Relaxed surfaces of PtSi (Pnma)

Miller indices refer to the conventional cell with roughly a = 5.6 Å, b = 3.6 Å, c = 5.9 Å. A slab's termination, or an adsorbate's site, needn't be the most stable one. Unless it was free, the lattice is the bulk crystal's, which may come from another functional.

A (011) slab with S added as an adsorbate (Pt24SSi24), relaxed in RPBE with the first 24 atoms held:
49
Lattice="5.6844 7.0413 0 -5.6844 7.0413 0 0 0 22.5409" pbc="T T F"
Si 1.009 4.304 5.959
Si -3.851 7.824 5.959
Si 1.833 7.824 5.959
Si 1.009 11.345 5.959
Pt 0 2.209 6.879
Pt -2.843 5.73 6.879
Pt 2.842 5.73 6.879
Pt 0 9.25 6.879
Pt 0.046 6.36 7.063
Pt -2.888 9.88 7.063
Pt 2.796 9.88 7.063
Pt 0.046 13.401 7.063
Si -1.036 4.287 7.839
Si -1.807 7.807 7.839
Si 3.878 7.807 7.839
Si -1.036 11.328 7.839
Si 1.013 2.621 8.981
Si -3.855 6.142 8.981
Si 1.829 6.142 8.981
Si 1.013 9.662 8.981
Pt 0.04 0.526 9.846
Pt -2.883 4.047 9.846
Pt 2.802 4.047 9.846
Pt 0.04 7.567 9.846
Pt 2.877 8.155 10.048
Pt -0.034 4.619 10.062
Pt -2.813 8.14 10.068
Pt -0.03 11.657 10.086
Si -1.091 2.573 10.971
Si -1.755 6.084 10.971
Si 3.921 6.095 10.955
Si -1.098 9.603 10.979
Si 1.822 4.366 12.191
Si -4.67 7.904 12.184
Si 1.009 7.885 12.181
Si 1.797 11.417 12.179
Pt -0.059 5.795 12.903
Pt -2.799 9.335 12.925
Pt 2.859 9.338 12.901
Pt -0.06 12.865 12.944
Pt 2.853 6.443 13.046
Pt -0.03 2.946 13.078
Pt -2.856 6.442 13.066
Pt -0.022 9.961 13.091
Si -1.842 4.367 14.043
Si -1.02 7.861 13.97
Si 4.661 7.892 13.95
Si -1.791 11.393 14.096
S 3.325 4.625 16.005

A (011) slab with S added as an adsorbate (Pt24SSi24), relaxed in RPBE with the first 24 atoms held:
49
Lattice="5.6844 7.0413 0 -5.6844 7.0413 0 0 0 22.5409" pbc="T T F"
Si 1.009 4.304 5.959
Si -3.851 7.824 5.959
Si 1.833 7.824 5.959
Si 1.009 11.345 5.959
Pt 0 2.209 6.879
Pt -2.843 5.73 6.879
Pt 2.842 5.73 6.879
Pt 0 9.25 6.879
Pt 0.046 6.36 7.063
Pt -2.888 9.88 7.063
Pt 2.796 9.88 7.063
Pt 0.046 13.401 7.063
Si -1.036 4.287 7.839
Si -1.807 7.807 7.839
Si 3.878 7.807 7.839
Si -1.036 11.328 7.839
Si 1.013 2.621 8.981
Si -3.855 6.142 8.981
Si 1.829 6.142 8.981
Si 1.013 9.662 8.981
Pt 0.04 0.526 9.846
Pt -2.883 4.047 9.846
Pt 2.802 4.047 9.846
Pt 0.04 7.567 9.846
Pt -2.822 8.111 10.049
Pt -0.05 11.704 10.033
Pt -0.019 4.638 10.097
Pt 2.878 8.134 10.069
Si -1.06 9.609 10.855
Si -1.085 2.573 10.977
Si -1.736 6.085 10.997
Si 3.909 6.101 11.036
Si 1.749 4.449 12.205
Si 1.069 7.848 12.204
Si -4.697 7.883 12.173
Si 1.88 11.454 12.16
Pt -2.83 9.368 12.709
Pt 2.902 9.314 12.899
Pt 0.054 9.988 12.902
Pt -0.062 12.862 12.934
Pt -0.02 2.975 13.089
Pt -2.805 6.453 13.106
Pt -0.026 5.911 13.177
Pt 2.857 6.393 13.225
Si 4.678 7.902 14.024
Si -1.157 8.093 14.002
Si -1.775 11.176 14.028
Si -1.859 4.349 14.053
S -1.004 9.617 15.632

A (011) slab with CH3 added as an adsorbate (CH3Pt24Si24), relaxed in RPBE with the first 24 atoms held:
52
Lattice="5.6844 7.0413 0 -5.6844 7.0413 0 0 0 22.5409" pbc="T T F"
Si 1.009 4.304 5.959
Si -3.851 7.824 5.959
Si 1.833 7.824 5.959
Si 1.009 11.345 5.959
Pt 0 2.209 6.879
Pt -2.843 5.73 6.879
Pt 2.842 5.73 6.879
Pt 0 9.25 6.879
Pt 0.046 6.36 7.063
Pt -2.888 9.88 7.063
Pt 2.796 9.88 7.063
Pt 0.046 13.401 7.063
Si -1.036 4.287 7.839
Si -1.807 7.807 7.839
Si 3.878 7.807 7.839
Si -1.036 11.328 7.839
Si 1.013 2.621 8.981
Si -3.855 6.142 8.981
Si 1.829 6.142 8.981
Si 1.013 9.662 8.981
Pt 0.04 0.526 9.846
Pt -2.883 4.047 9.846
Pt 2.802 4.047 9.846
Pt 0.04 7.567 9.846
Pt -0.04 4.62 10.072
Pt -2.817 8.137 10.076
Pt 2.873 8.142 10.074
Pt -0.016 11.658 10.092
Si 3.94 6.091 10.948
Si -1.095 2.571 10.973
Si -1.757 6.087 10.977
Si -1.092 9.603 10.968
Si 1.806 4.384 12.192
Si -4.696 7.907 12.188
Si 0.987 7.901 12.171
Si 1.784 11.434 12.182
Pt -0.057 5.813 12.933
Pt -2.816 9.346 12.913
Pt 2.843 9.35 12.903
Pt 2.846 6.475 13.032
Pt -0.071 12.872 12.986
Pt -0.038 2.954 13.083
Pt -2.859 6.464 13.067
Pt -0.034 9.975 13.09
Si -1.855 4.372 14.045
Si -1.033 7.885 14.008
Si 4.638 7.91 14.003
Si -1.839 11.402 14.016
C 3.455 4.389 15.875
H 2.376 4.506 16.043
H 3.982 5.228 16.35
H -1.898 10.49 16.335

A (011) slab with OH added as an adsorbate (HOPt24Si24), relaxed in RPBE with the first 24 atoms held:
50
Lattice="5.6844 7.0413 0 -5.6844 7.0413 0 0 0 22.5409" pbc="T T F"
Si 1.009 4.304 5.959
Si -3.851 7.824 5.959
Si 1.833 7.824 5.959
Si 1.009 11.345 5.959
Pt 0 2.209 6.879
Pt -2.843 5.73 6.879
Pt 2.842 5.73 6.879
Pt 0 9.25 6.879
Pt 0.046 6.36 7.063
Pt -2.888 9.88 7.063
Pt 2.796 9.88 7.063
Pt 0.046 13.401 7.063
Si -1.036 4.287 7.839
Si -1.807 7.807 7.839
Si 3.878 7.807 7.839
Si -1.036 11.328 7.839
Si 1.013 2.621 8.981
Si -3.855 6.142 8.981
Si 1.829 6.142 8.981
Si 1.013 9.662 8.981
Pt 0.04 0.526 9.846
Pt -2.883 4.047 9.846
Pt 2.802 4.047 9.846
Pt 0.04 7.567 9.846
Pt -0.019 4.617 10.094
Pt -2.811 8.143 10.072
Pt 2.866 8.139 10.075
Pt -0.039 11.661 10.074
Si -1.746 6.094 10.945
Si -1.089 2.558 10.963
Si 3.927 6.088 10.978
Si -1.096 9.612 10.977
Si 1.791 4.392 12.183
Si -4.69 7.892 12.169
Si 0.994 7.91 12.19
Si 1.791 11.422 12.177
Pt -2.839 9.346 12.91
Pt 2.879 9.356 12.925
Pt -0.058 12.852 12.937
Pt -0.069 5.83 12.983
Pt -2.832 6.465 13.039
Pt -0.026 2.924 13.083
Pt 2.826 6.466 13.069
Pt -0.037 9.994 13.086
Si -1.833 4.355 13.982
Si -1.041 7.913 14.004
Si 4.657 7.877 14.013
Si -1.854 11.413 14.051
O -2.126 4.307 15.62
H -2.182 5.169 16.062
